Relaxed structures from a DFT study of an adatom of Sb on free-standing monolayer antimonene (buckled honeycomb)

They can include metastable forms and reference structures, such as a clean host or a free molecule. Learned potentials proposed many of the starting structures, and made any amorphous part.

A slab (Sb73, charge +2, net moment 1 μB), relaxed in r2SCAN+rVV10:
73
Lattice="24.4254 0 0 -12.2127 21.153 0 0 0 18" pbc="T T F"
Sb 22.124 3.678 7.073
Sb 2.328 3.421 7.731
Sb -11.977 20.953 7.732
Sb 18.149 3.443 8.179
Sb -4.086 7.24 8.18
Sb -0.008 7.355 8.243
Sb 7.878 21.009 8.244
Sb 4.077 7.124 8.309
Sb 16.251 7.07 8.334
Sb 10.117 17.587 8.307
Sb -7.964 21.05 8.348
Sb 6.17 3.478 8.381
Sb 8.145 7.047 8.422
Sb 12.198 7.033 8.44
Sb 10.158 10.588 8.445
Sb 14.257 10.599 8.442
Sb 12.218 14.102 8.421
Sb -10.105 17.597 8.382
Sb 14.209 3.472 8.534
Sb -6.08 10.638 8.541
Sb 6.075 10.612 8.534
Sb 8.096 14.112 8.532
Sb 10.183 3.475 8.586
Sb -8.095 14.123 8.591
Sb 22.482 1.355 8.718
Sb -0.109 4.532 8.715
Sb 1.994 10.65 8.667
Sb -2.013 10.688 8.667
Sb -6.035 17.598 8.708
Sb 6.024 17.627 8.661
Sb -4.01 21.105 8.705
Sb 3.987 21.078 8.659
Sb -4.034 14.132 8.816
Sb 4.021 14.131 8.779
Sb -0.008 21.106 8.807
Sb -0.003 14.134 8.916
Sb -2.014 17.614 8.921
Sb 2.006 17.614 8.91
Sb 20.535 4.596 9.293
Sb 1.967 1.214 9.507
Sb 3.943 4.659 9.754
Sb 12.184 18.935 9.754
Sb 18.354 1.256 10.007
Sb 16.34 4.734 9.977
Sb -2.088 8.153 10.009
Sb 6.087 8.183 10.049
Sb 14.256 8.221 10.03
Sb 18.318 8.159 9.979
Sb 10.205 15.317 10.047
Sb 6.057 1.211 10.12
Sb 8.093 4.729 10.092
Sb 2.05 8.136 10.057
Sb 10.169 8.229 10.062
Sb 8.162 11.742 10.135
Sb 12.205 11.759 10.062
Sb 14.198 15.306 10.093
Sb -8.199 18.828 10.121
Sb 8.227 18.834 10.056
Sb 12.216 4.744 10.15
Sb 16.246 11.728 10.155
Sb 14.271 1.235 10.314
Sb -4.112 11.701 10.323
Sb 4.104 11.702 10.294
Sb 6.168 15.276 10.291
Sb 10.162 1.225 10.351
Sb 0 11.701 10.424
Sb -6.158 15.267 10.358
Sb -4.116 18.83 10.435
Sb 4.115 18.829 10.416
Sb 2.067 15.261 10.535
Sb 0.001 18.833 10.545
Sb -2.061 15.263 10.551
Sb -1.141 3.013 10.927

A slab (Sb73, charge +2, net moment 1 μB), relaxed in r2SCAN+rVV10:
73
Lattice="24.4254 0 0 -12.2127 21.153 0 0 0 18" pbc="T T F"
Sb 12.215 7.038 6.946
Sb 10.148 3.503 6.971
Sb 14.281 3.504 6.981
Sb 8.106 7.033 7.021
Sb 16.321 7.033 7.038
Sb 10.174 10.571 7.045
Sb 0.003 21.129 7.017
Sb -6.098 10.589 7.085
Sb 6.098 10.591 7.069
Sb 14.254 10.571 7.052
Sb -4.089 14.138 7.136
Sb 0 14.126 7.127
Sb 4.089 14.14 7.127
Sb -2.068 17.635 7.123
Sb 2.071 17.636 7.122
Sb 6.019 3.487 7.232
Sb -4.042 7.072 7.227
Sb 4.039 7.073 7.208
Sb -2.029 10.596 7.171
Sb 2.027 10.597 7.162
Sb 8.156 14.104 7.187
Sb 12.213 14.093 7.248
Sb 16.271 14.103 7.194
Sb -4.152 21.123 7.163
Sb 4.156 21.126 7.172
Sb 18.406 3.49 7.254
Sb -6.189 17.665 7.331
Sb 6.192 17.667 7.33
Sb -0.002 7.066 7.383
Sb 10.192 17.602 7.538
Sb 14.234 17.601 7.537
Sb -1.97 3.611 7.639
Sb 1.965 3.611 7.626
Sb -8.255 21.056 7.611
Sb 8.256 21.06 7.625
Sb 12.211 21.115 8.331
Sb 12.21 4.669 8.575
Sb 10.187 8.167 8.618
Sb 14.233 8.168 8.626
Sb 10.195 1.176 8.657
Sb 14.23 1.175 8.664
Sb 8.179 4.684 8.679
Sb 16.242 4.685 8.697
Sb 6.15 8.248 8.721
Sb 18.273 8.249 8.74
Sb 12.21 11.643 8.737
Sb 8.144 11.685 8.726
Sb 16.279 11.687 8.738
Sb 4.097 11.766 8.745
Sb 0.001 18.81 8.713
Sb -4.096 11.767 8.757
Sb 0.002 11.787 8.794
Sb -6.103 15.222 8.846
Sb 6.103 15.219 8.839
Sb -2.036 15.28 8.768
Sb 2.039 15.279 8.764
Sb -4.041 18.797 8.842
Sb 4.043 18.795 8.845
Sb 6.159 1.173 8.941
Sb -2.075 8.309 8.9
Sb 2.078 8.308 8.889
Sb 18.265 1.171 8.957
Sb 4.174 4.82 8.974
Sb 20.252 4.821 8.996
Sb 10.156 15.117 8.951
Sb 14.267 15.117 8.954
Sb -8.118 18.688 9.188
Sb 8.119 18.685 9.192
Sb 0.003 4.885 9.262
Sb 12.213 18.456 9.377
Sb 2.345 1.498 9.491
Sb 22.083 1.499 9.506
Sb 0.007 1.028 11.054

A slab (Sb73, charge +2, net moment 3 μB), relaxed in r2SCAN+rVV10:
73
Lattice="24.4254 0 0 -12.2127 21.153 0 0 0 18" pbc="T T F"
Sb 2.305 3.382 7.139
Sb 22.086 3.382 7.146
Sb -0.018 7.306 7.573
Sb 12.194 21.064 7.608
Sb 6.194 3.479 7.705
Sb 18.199 3.478 7.724
Sb 4.095 7.122 7.651
Sb 20.297 7.119 7.657
Sb 8.163 7.064 7.832
Sb 16.229 7.061 7.838
Sb -8.045 21.057 7.806
Sb 8.008 21.057 7.825
Sb 10.19 3.494 7.896
Sb 14.206 3.493 7.905
Sb 12.196 7.053 7.907
Sb -4.034 21.093 7.945
Sb -2.049 10.63 7.972
Sb 2.016 10.629 7.975
Sb 6.101 10.614 7.966
Sb 10.166 10.602 7.98
Sb 14.224 10.601 7.978
Sb 18.291 10.611 7.961
Sb 12.194 14.112 8.041
Sb 10.143 17.608 7.985
Sb 14.245 17.606 7.975
Sb -0.014 21.102 8.012
Sb 4.004 21.093 7.965
Sb -4.081 14.102 8.103
Sb -0.014 14.096 8.137
Sb 4.049 14.103 8.117
Sb 8.12 14.114 8.078
Sb 16.27 14.112 8.064
Sb -6.101 17.593 8.054
Sb -2.041 17.585 8.111
Sb 2.013 17.586 8.122
Sb 6.068 17.593 8.076
Sb -0.016 4.561 8.31
Sb 1.973 1.327 9.099
Sb 22.421 1.329 9.106
Sb 3.976 4.658 9.094
Sb 20.42 4.659 9.106
Sb 6.102 1.217 9.448
Sb 8.107 4.71 9.447
Sb -2.073 8.137 9.38
Sb 2.039 8.134 9.378
Sb 6.069 8.171 9.448
Sb 18.29 1.219 9.47
Sb 12.194 4.712 9.543
Sb 16.282 4.713 9.46
Sb 10.15 8.216 9.547
Sb 14.239 8.218 9.549
Sb 18.322 8.174 9.451
Sb 12.198 18.918 9.501
Sb 10.16 1.196 9.593
Sb 14.226 1.197 9.604
Sb 16.261 11.737 9.649
Sb 12.196 11.753 9.648
Sb -8.167 18.848 9.599
Sb 8.136 18.848 9.619
Sb -4.101 11.708 9.661
Sb -0.018 11.699 9.691
Sb 4.065 11.705 9.669
Sb 8.131 11.735 9.657
Sb -6.13 15.279 9.729
Sb 6.096 15.277 9.748
Sb 10.173 15.314 9.687
Sb 14.22 15.313 9.678
Sb -4.091 18.829 9.685
Sb -0.02 18.82 9.73
Sb 4.055 18.83 9.706
Sb -2.059 15.265 9.775
Sb 2.022 15.265 9.785
Sb -0.015 3.418 10.861

A slab (Sb73, net moment 1 μB), relaxed in r2SCAN+rVV10:
73
Lattice="24.4254 0 0 -12.2127 21.153 0 0 0 18" pbc="T T F"
Sb 16.308 0.031 6.89
Sb 6.085 10.549 6.907
Sb 10.226 10.599 6.927
Sb 4.012 14.061 6.871
Sb 8.177 14.111 6.854
Sb 1.97 17.601 6.884
Sb 6.128 17.645 6.868
Sb -0.028 21.15 6.934
Sb 14.295 3.554 6.964
Sb 8.127 7.018 7.042
Sb 12.261 7.074 6.979
Sb 10.146 3.527 7.055
Sb 16.361 7.079 7.195
Sb 1.95 10.478 7.235
Sb 14.316 10.623 7.174
Sb -0.081 14.055 7.17
Sb 12.301 14.182 7.232
Sb -2.16 17.605 7.24
Sb 20.413 0.047 7.287
Sb 18.429 3.562 7.274
Sb 4.032 7.017 7.348
Sb 10.243 17.662 7.267
Sb -6.079 10.588 7.397
Sb -4.113 21.137 7.351
Sb -4.003 7.024 7.539
Sb -2.046 10.515 7.458
Sb -4.127 14.123 7.451
Sb -8.127 14.174 7.511
Sb 6.031 3.482 7.61
Sb 0.012 6.865 7.792
Sb -6.26 17.734 7.778
Sb -1.917 3.482 7.932
Sb -10.155 17.756 7.906
Sb 0.054 0.033 8.446
Sb 3.984 0.115 8.407
Sb 2.089 3.395 8.413
Sb 6.086 15.255 8.43
Sb 4.043 18.79 8.449
Sb 14.256 1.156 8.513
Sb 8.13 11.768 8.474
Sb 12.248 4.712 8.583
Sb 10.202 8.258 8.563
Sb 4.116 11.773 8.578
Sb 2.075 15.297 8.568
Sb 0.04 18.827 8.596
Sb 18.204 1.112 8.725
Sb 10.295 1.195 8.696
Sb 16.241 4.676 8.732
Sb 14.224 8.217 8.71
Sb 6.184 8.321 8.679
Sb 12.168 11.731 8.694
Sb 10.068 15.206 8.688
Sb 8.021 18.729 8.709
Sb 8.272 4.779 8.812
Sb 0.049 11.794 8.91
Sb -1.975 15.297 8.911
Sb 18.27 8.219 8.989
Sb 16.248 11.718 8.971
Sb 2.138 8.291 9.067
Sb -4.072 11.754 9.056
Sb 14.182 15.183 9.145
Sb -3.967 18.857 9.067
Sb 20.241 4.693 9.181
Sb -2.046 8.255 9.217
Sb -6.092 15.254 9.2
Sb 6.452 1.22 9.323
Sb 4.284 4.977 9.325
Sb 22.015 1.084 9.417
Sb 11.949 18.519 9.397
Sb -0.065 4.747 9.737
Sb -8.139 18.72 9.72
Sb 3.096 1.785 10.558
Sb 0.718 0.399 11.146

A slab (Sb73, net moment 3 μB), relaxed in r2SCAN+rVV10:
73
Lattice="24.4254 0 0 -12.2127 21.153 0 0 0 18" pbc="T T F"
Sb 2.05 3.537 7.118
Sb 22.374 3.539 7.123
Sb -8.081 21.111 7.148
Sb 8.08 21.114 7.149
Sb 12.213 21.129 7.122
Sb 16.279 0 7.178
Sb 6.105 3.525 7.169
Sb 10.181 3.526 7.172
Sb 14.251 3.528 7.181
Sb 18.321 3.528 7.187
Sb -4.069 7.059 7.216
Sb -0.002 7.132 7.174
Sb 4.067 7.058 7.194
Sb 8.141 7.057 7.179
Sb 12.217 7.056 7.184
Sb 16.289 7.058 7.203
Sb -6.103 10.583 7.241
Sb -2.042 10.586 7.232
Sb 2.039 10.587 7.22
Sb 6.104 10.584 7.213
Sb 10.18 10.585 7.203
Sb 14.253 10.585 7.218
Sb -8.138 14.103 7.241
Sb -4.071 14.1 7.238
Sb -0.001 14.103 7.23
Sb 4.07 14.103 7.22
Sb 8.142 14.106 7.222
Sb 12.216 14.106 7.227
Sb -10.175 17.622 7.215
Sb -6.104 17.614 7.21
Sb -2.035 17.621 7.208
Sb 2.035 17.623 7.204
Sb 6.105 17.618 7.2
Sb 10.178 17.624 7.209
Sb -4.064 21.149 7.174
Sb 0.002 21.15 7.175
Sb 1.996 1.2 8.755
Sb 6.114 1.173 8.786
Sb 10.184 1.176 8.793
Sb 14.242 1.176 8.798
Sb 18.314 1.171 8.796
Sb 22.43 1.198 8.755
Sb 0.002 4.651 8.764
Sb 4.059 4.688 8.786
Sb 8.142 4.699 8.789
Sb 12.212 4.701 8.798
Sb 16.283 4.698 8.809
Sb 20.371 4.685 8.803
Sb -2.032 8.229 8.837
Sb 2.038 8.23 8.824
Sb 6.111 8.221 8.814
Sb 10.177 8.222 8.805
Sb 14.245 8.222 8.82
Sb 18.317 8.219 8.843
Sb 8.146 11.749 8.833
Sb 12.211 11.749 8.837
Sb 0.003 11.751 8.847
Sb 4.076 11.759 8.843
Sb -2.034 15.285 8.849
Sb 2.038 15.284 8.84
Sb 6.103 15.278 8.838
Sb 10.177 15.282 8.842
Sb -8.133 18.809 8.818
Sb -4.071 18.813 8.815
Sb 0.002 18.813 8.815
Sb 4.073 18.811 8.811
Sb 8.134 18.807 8.812
Sb 12.212 18.828 8.811
Sb 16.279 11.75 8.857
Sb -4.071 11.758 8.865
Sb -6.101 15.28 8.857
Sb 14.246 15.283 8.852
Sb 0.001 2.344 10.882

A slab (Sb73, net moment 1 μB), relaxed in r2SCAN+rVV10:
73
Lattice="24.4254 0 0 -12.2127 21.153 0 0 0 18" pbc="T T F"
Sb 22.149 3.352 7.136
Sb 2.282 3.334 7.183
Sb 18.219 3.486 7.536
Sb 4.089 7.088 7.549
Sb 20.326 7.089 7.502
Sb -0.001 7.227 7.459
Sb -8.08 21.077 7.539
Sb 6.169 3.517 7.578
Sb 16.252 7.061 7.65
Sb -12.179 21.13 7.632
Sb 10.183 3.523 7.689
Sb 14.222 3.518 7.678
Sb 8.16 7.055 7.698
Sb 12.206 7.062 7.728
Sb -6.12 10.598 7.733
Sb -2.038 10.591 7.714
Sb 2.03 10.594 7.73
Sb -2.05 17.605 7.741
Sb -4.051 21.137 7.66
Sb -0.007 21.137 7.689
Sb 4.05 21.118 7.693
Sb 8.063 21.076 7.689
Sb 6.114 10.59 7.757
Sb 10.18 10.593 7.788
Sb 14.241 10.598 7.777
Sb -8.149 14.113 7.828
Sb -4.083 14.093 7.79
Sb -0.009 14.09 7.781
Sb 4.07 14.094 7.797
Sb 8.144 14.11 7.834
Sb 12.211 14.113 7.84
Sb -6.127 17.6 7.767
Sb 2.031 17.603 7.757
Sb 6.108 17.612 7.807
Sb 10.168 17.634 7.826
Sb 14.227 17.621 7.798
Sb -0.016 4.529 8.404
Sb 20.401 4.647 8.99
Sb 3.998 4.655 9.044
Sb 2.07 1.282 9.143
Sb 6.081 1.171 9.201
Sb 22.464 1.361 9.158
Sb 16.29 4.698 9.248
Sb -2.057 8.144 9.199
Sb 2.035 8.154 9.221
Sb 18.339 8.176 9.244
Sb 10.176 1.168 9.302
Sb 14.232 1.171 9.304
Sb 18.291 1.208 9.258
Sb 8.13 4.687 9.291
Sb 12.206 4.692 9.322
Sb 6.076 8.18 9.29
Sb 14.26 8.212 9.342
Sb -4.081 18.824 9.336
Sb -0.015 18.808 9.34
Sb -8.146 18.865 9.337
Sb 10.168 8.212 9.364
Sb -4.072 11.718 9.375
Sb -0.011 11.72 9.377
Sb 4.064 11.724 9.388
Sb 8.135 11.735 9.42
Sb 12.213 11.742 9.429
Sb 16.289 11.735 9.409
Sb -6.096 15.276 9.433
Sb -2.042 15.277 9.396
Sb 2.023 15.27 9.402
Sb 6.087 15.264 9.441
Sb 4.049 18.811 9.376
Sb 8.123 18.827 9.421
Sb 12.213 18.876 9.387
Sb 10.176 15.29 9.46
Sb 14.248 15.294 9.455
Sb -0.342 3.384 10.864

A slab (Sb73, charge +1), relaxed in r2SCAN+rVV10:
73
Lattice="24.4254 0 0 -12.2127 21.153 0 0 0 18" pbc="T T F"
Sb 22.172 3.651 7.07
Sb 2.258 3.449 7.45
Sb -12.035 21 7.452
Sb -7.978 21.059 7.651
Sb 18.18 3.458 7.775
Sb -4.081 7.205 7.775
Sb 6.155 3.541 7.886
Sb 16.24 7.077 7.884
Sb 14.259 17.578 7.888
Sb 14.203 3.494 8.048
Sb 12.179 7.056 8.035
Sb -6.101 10.632 8.048
Sb 14.228 10.604 8.035
Sb -6.036 17.566 8.011
Sb -3.982 21.124 8.01
Sb 10.18 3.508 8.061
Sb 4.055 7.131 8.069
Sb 8.131 7.074 8.089
Sb 0.013 7.24 8.076
Sb -8.125 14.109 8.061
Sb 12.188 14.102 8.09
Sb 10.101 17.603 8.071
Sb 7.985 21.049 8.077
Sb -1.984 10.623 8.243
Sb 10.14 10.599 8.156
Sb -4.017 14.096 8.215
Sb 0.033 21.111 8.214
Sb 4.057 21.087 8.242
Sb 6.082 10.606 8.303
Sb 8.105 14.109 8.304
Sb -1.976 17.594 8.261
Sb 2.022 10.608 8.389
Sb 0.036 14.096 8.436
Sb 2.06 17.601 8.435
Sb 6.073 17.625 8.389
Sb 4.06 14.109 8.467
Sb 22.555 1.372 8.745
Sb -0.086 4.461 8.742
Sb 2.083 1.15 9.128
Sb 20.419 4.664 9.104
Sb 3.985 4.609 9.416
Sb 12.25 18.924 9.418
Sb 6.068 1.153 9.45
Sb 16.313 4.736 9.517
Sb 18.304 8.183 9.517
Sb -8.141 18.849 9.451
Sb 8.105 4.676 9.641
Sb 14.264 8.218 9.605
Sb 14.253 15.322 9.642
Sb 10.16 1.189 9.728
Sb 18.328 1.318 9.675
Sb 12.199 4.718 9.677
Sb -2.153 8.147 9.675
Sb 10.183 8.209 9.721
Sb 12.231 11.756 9.722
Sb 16.262 11.755 9.678
Sb -6.126 15.286 9.728
Sb -4.11 18.826 9.706
Sb 14.253 1.233 9.797
Sb 2.055 8.14 9.849
Sb 6.103 8.158 9.783
Sb -4.118 11.72 9.797
Sb 10.235 15.315 9.785
Sb 8.176 11.732 9.893
Sb -2.077 15.285 9.944
Sb -0.027 18.836 9.944
Sb 8.227 18.831 9.85
Sb -0.037 11.718 10.026
Sb 4.092 11.711 10.029
Sb 6.153 15.28 10.029
Sb 4.082 18.852 10.026
Sb 2.034 15.279 10.105
Sb -0.848 2.844 10.93

A slab (Sb73, charge +1), relaxed in r2SCAN+rVV10:
73
Lattice="24.4254 0 0 -12.2127 21.153 0 0 0 18" pbc="T T F"
Sb 8.066 14.033 7.059
Sb 10.21 10.526 7.191
Sb 12.313 14.116 7.248
Sb 10.01 17.55 7.174
Sb 6.039 10.505 7.267
Sb 3.948 14.118 7.345
Sb 5.994 17.698 7.436
Sb 8.138 6.97 7.523
Sb 12.282 6.992 7.495
Sb 14.351 10.553 7.46
Sb 1.943 10.548 7.636
Sb 16.391 7.011 7.749
Sb 1.938 17.671 7.701
Sb 16.379 0.017 7.829
Sb 10.176 3.482 7.795
Sb 14.32 3.499 7.765
Sb 4.039 7.01 7.779
Sb -6.046 10.567 7.813
Sb -0.104 14.134 7.761
Sb -8.059 14.154 7.753
Sb 12.234 0.004 7.87
Sb -2.08 10.591 7.898
Sb -10.049 17.743 7.873
Sb 20.437 0.029 8.033
Sb 18.438 3.486 8.035
Sb -4.118 14.199 7.967
Sb -2.158 17.668 8.029
Sb -3.995 6.999 8.065
Sb 0 7.027 8.142
Sb -12.099 21.116 8.129
Sb 8.13 0 8.158
Sb 6.065 3.476 8.166
Sb -6.243 17.805 8.294
Sb -1.862 3.644 8.369
Sb 2.037 3.495 8.725
Sb 8.136 11.739 8.747
Sb 10.088 15.16 8.713
Sb 6.133 15.202 8.827
Sb 3.921 0.229 8.896
Sb 12.174 11.76 8.866
Sb 10.212 8.293 8.978
Sb 4.134 11.785 8.982
Sb 6.182 8.331 9.104
Sb 8.144 18.549 9.116
Sb 11.887 18.466 9.092
Sb 14.232 8.254 9.159
Sb 14.126 15.206 9.184
Sb 2.091 15.251 9.207
Sb 12.25 4.763 9.285
Sb 16.216 11.733 9.277
Sb 4.077 18.719 9.287
Sb 14.315 1.185 9.437
Sb 8.246 4.831 9.419
Sb 0.045 11.789 9.382
Sb 16.275 4.717 9.455
Sb 18.284 8.249 9.492
Sb 2.151 8.36 9.457
Sb -4.112 11.792 9.517
Sb 0.023 18.808 9.494
Sb 18.327 1.105 9.631
Sb 10.291 1.24 9.561
Sb -6.203 15.267 9.625
Sb -2.011 15.271 9.569
Sb -2.037 8.338 9.659
Sb 22.444 1.163 9.805
Sb 20.325 4.712 9.8
Sb 4.236 4.984 9.777
Sb -4.056 18.836 9.832
Sb 6.352 1.277 9.986
Sb -8.383 18.714 10.018
Sb -0.009 4.945 10.101
Sb 0.54 0.022 10.892
Sb 2.725 1.863 10.941

A slab (Sb73, charge +1, net moment 2 μB), relaxed in r2SCAN+rVV10:
73
Lattice="24.4254 0 0 -12.2127 21.153 0 0 0 18" pbc="T T F"
Sb 2.33 3.403 7.156
Sb 22.09 3.402 7.16
Sb -0.003 7.327 7.611
Sb 12.209 21.072 7.586
Sb -4.115 7.13 7.725
Sb 4.11 7.132 7.725
Sb 6.209 3.492 7.817
Sb 18.211 3.49 7.824
Sb -8.011 21.067 7.843
Sb 8.005 21.065 7.855
Sb 12.21 7.049 8.045
Sb 8.175 7.062 7.955
Sb 16.245 7.06 7.954
Sb -6.114 10.616 8.034
Sb -2.03 10.648 8.041
Sb 2.027 10.649 8.045
Sb 6.108 10.618 8.044
Sb -10.158 17.608 7.973
Sb 10.15 17.608 7.982
Sb 10.201 3.504 8.062
Sb 14.22 3.503 8.065
Sb 10.176 10.593 8.06
Sb 14.242 10.592 8.056
Sb -8.131 14.113 8.104
Sb 8.124 14.114 8.118
Sb 12.208 14.105 8.062
Sb -6.071 17.606 8.116
Sb 6.066 17.606 8.134
Sb -4.013 21.113 8.073
Sb 4.009 21.112 8.085
Sb -4.055 14.118 8.181
Sb -0.001 14.122 8.234
Sb 4.052 14.119 8.195
Sb -2.021 17.61 8.234
Sb 2.019 17.61 8.243
Sb -0.001 21.124 8.174
Sb -0.002 4.567 8.304
Sb 1.979 1.322 9.085
Sb 22.442 1.323 9.09
Sb 3.96 4.659 9.151
Sb 20.461 4.66 9.155
Sb -2.049 8.139 9.424
Sb 2.043 8.138 9.425
Sb 6.088 1.211 9.534
Sb 18.332 1.212 9.546
Sb 6.069 8.175 9.53
Sb 18.351 8.178 9.526
Sb 12.212 18.914 9.471
Sb 8.1 4.713 9.577
Sb 16.32 4.714 9.58
Sb -8.171 18.841 9.614
Sb 8.168 18.842 9.628
Sb 10.163 1.194 9.741
Sb 14.255 1.195 9.747
Sb 12.209 4.716 9.693
Sb 10.159 8.222 9.653
Sb 14.261 8.223 9.651
Sb -4.085 11.71 9.721
Sb 4.078 11.708 9.731
Sb 8.145 11.738 9.709
Sb 16.276 11.74 9.699
Sb 12.211 11.757 9.692
Sb 10.193 15.312 9.686
Sb 14.23 15.313 9.678
Sb -0.004 11.701 9.757
Sb -6.127 15.277 9.773
Sb 6.121 15.276 9.789
Sb -4.095 18.824 9.78
Sb 4.088 18.824 9.795
Sb -2.051 15.263 9.864
Sb 2.042 15.263 9.872
Sb -0.004 18.816 9.859
Sb 0.001 3.407 10.844

A slab (Sb73, charge +1), relaxed in r2SCAN+rVV10:
73
Lattice="24.4254 0 0 -12.2127 21.153 0 0 0 18" pbc="T T F"
Sb 12.218 7.028 6.893
Sb 10.15 3.494 6.997
Sb 14.286 3.494 7.014
Sb 8.101 7.018 6.982
Sb 16.331 7.016 7.006
Sb -6.09 10.585 7.02
Sb 6.095 10.589 7.007
Sb 10.169 10.576 6.951
Sb 14.262 10.574 6.958
Sb -2.023 10.58 7.131
Sb 2.025 10.582 7.124
Sb -8.149 14.127 7.133
Sb -4.08 14.143 7.096
Sb 0.003 14.125 7.102
Sb 4.086 14.147 7.1
Sb 8.153 14.13 7.139
Sb -2.062 17.645 7.146
Sb 0.005 21.134 7.079
Sb -4.037 7.052 7.228
Sb 4.038 7.055 7.204
Sb 12.214 14.119 7.178
Sb 2.07 17.647 7.156
Sb -4.147 21.133 7.225
Sb 6.017 3.478 7.276
Sb 18.412 3.478 7.309
Sb -6.178 17.68 7.341
Sb 4.154 21.134 7.251
Sb 0 7.039 7.398
Sb 6.183 17.682 7.363
Sb 14.232 17.634 7.546
Sb 10.193 17.634 7.558
Sb -1.97 3.603 7.706
Sb 1.97 3.603 7.691
Sb -8.245 21.068 7.672
Sb 8.246 21.068 7.697
Sb 12.214 21.123 8.392
Sb 10.191 8.197 8.533
Sb 14.234 8.199 8.545
Sb 12.212 4.71 8.561
Sb 8.154 11.702 8.636
Sb 12.214 11.659 8.627
Sb 16.274 11.706 8.642
Sb 10.201 1.204 8.7
Sb 14.224 1.203 8.715
Sb 8.185 4.715 8.676
Sb 16.241 4.716 8.704
Sb 6.161 8.271 8.666
Sb 18.268 8.274 8.69
Sb -4.098 11.773 8.689
Sb 0.003 11.788 8.741
Sb 4.103 11.769 8.683
Sb -2.036 15.277 8.738
Sb 2.039 15.276 8.743
Sb 0 18.816 8.744
Sb -6.103 15.222 8.8
Sb 6.107 15.218 8.811
Sb -2.075 8.321 8.876
Sb 2.084 8.32 8.864
Sb 10.166 15.121 8.901
Sb 14.265 15.123 8.894
Sb -4.036 18.8 8.865
Sb 4.038 18.798 8.886
Sb 6.167 1.191 8.995
Sb 18.262 1.189 9.027
Sb 4.184 4.841 9
Sb 20.249 4.842 9.028
Sb -8.111 18.684 9.205
Sb 8.117 18.681 9.228
Sb 0.006 4.897 9.306
Sb 12.218 18.46 9.406
Sb 2.359 1.498 9.553
Sb 22.078 1.498 9.571
Sb 0.011 1.03 11.107

A slab (Sb73, charge +1), relaxed in HSE06:
73
Lattice="24.4802 0 0 -12.2401 21.2005 0 0 0 18" pbc="T T F"
Sb 10.012 17.571 7.063
Sb 8.065 14.042 7.152
Sb 12.343 14.114 7.259
Sb 10.222 10.53 7.35
Sb 6.056 10.535 7.481
Sb 3.956 14.139 7.524
Sb 5.984 17.722 7.502
Sb 14.38 10.558 7.577
Sb 8.158 6.997 7.741
Sb 12.301 7.004 7.689
Sb 1.967 10.589 7.841
Sb -8.059 14.154 7.784
Sb -10.031 17.739 7.786
Sb 16.378 0.017 7.94
Sb 14.342 3.513 7.938
Sb 16.419 7.031 7.892
Sb -6.05 10.583 7.924
Sb -0.086 14.165 7.931
Sb 1.946 17.708 7.858
Sb -12.01 21.151 7.948
Sb 12.247 0.011 8.034
Sb 20.408 0.02 7.981
Sb 10.204 3.503 7.992
Sb 4.068 7.059 7.962
Sb -2.067 10.627 8.049
Sb 18.461 3.505 8.103
Sb -4.107 14.221 8.061
Sb -2.14 17.712 8.148
Sb -4.002 7.045 8.159
Sb 8.143 0.019 8.28
Sb 6.098 3.496 8.314
Sb -1.855 3.754 8.298
Sb 0.017 7.086 8.257
Sb -6.231 17.836 8.304
Sb 2.062 3.516 8.75
Sb 10.137 15.239 8.685
Sb 3.933 0.237 8.901
Sb 8.176 11.795 8.896
Sb 12.211 11.812 8.949
Sb 6.172 15.254 8.929
Sb 11.94 18.517 8.913
Sb 8.216 18.585 9.058
Sb 10.244 8.325 9.165
Sb 4.154 11.828 9.183
Sb 14.17 15.244 9.154
Sb 14.273 8.285 9.305
Sb 6.201 8.361 9.312
Sb 16.261 11.769 9.352
Sb 2.103 15.295 9.369
Sb 4.114 18.763 9.39
Sb 22.592 1.152 9.468
Sb 12.287 4.774 9.472
Sb 14.346 1.181 9.581
Sb 16.337 4.726 9.58
Sb 8.261 4.836 9.607
Sb 18.337 8.271 9.602
Sb 2.154 8.377 9.627
Sb -4.126 11.827 9.623
Sb 0.04 11.824 9.553
Sb -6.227 15.308 9.65
Sb 0.022 18.85 9.634
Sb 18.383 1.106 9.67
Sb 10.292 1.232 9.716
Sb -2.03 15.313 9.684
Sb 20.403 4.708 9.82
Sb -2.043 8.351 9.774
Sb 4.227 4.974 9.896
Sb -4.088 18.868 9.897
Sb -8.413 18.746 9.953
Sb 6.324 1.262 10.093
Sb -0.011 4.924 10.12
Sb 0.468 0.009 10.754
Sb 2.664 1.823 10.937
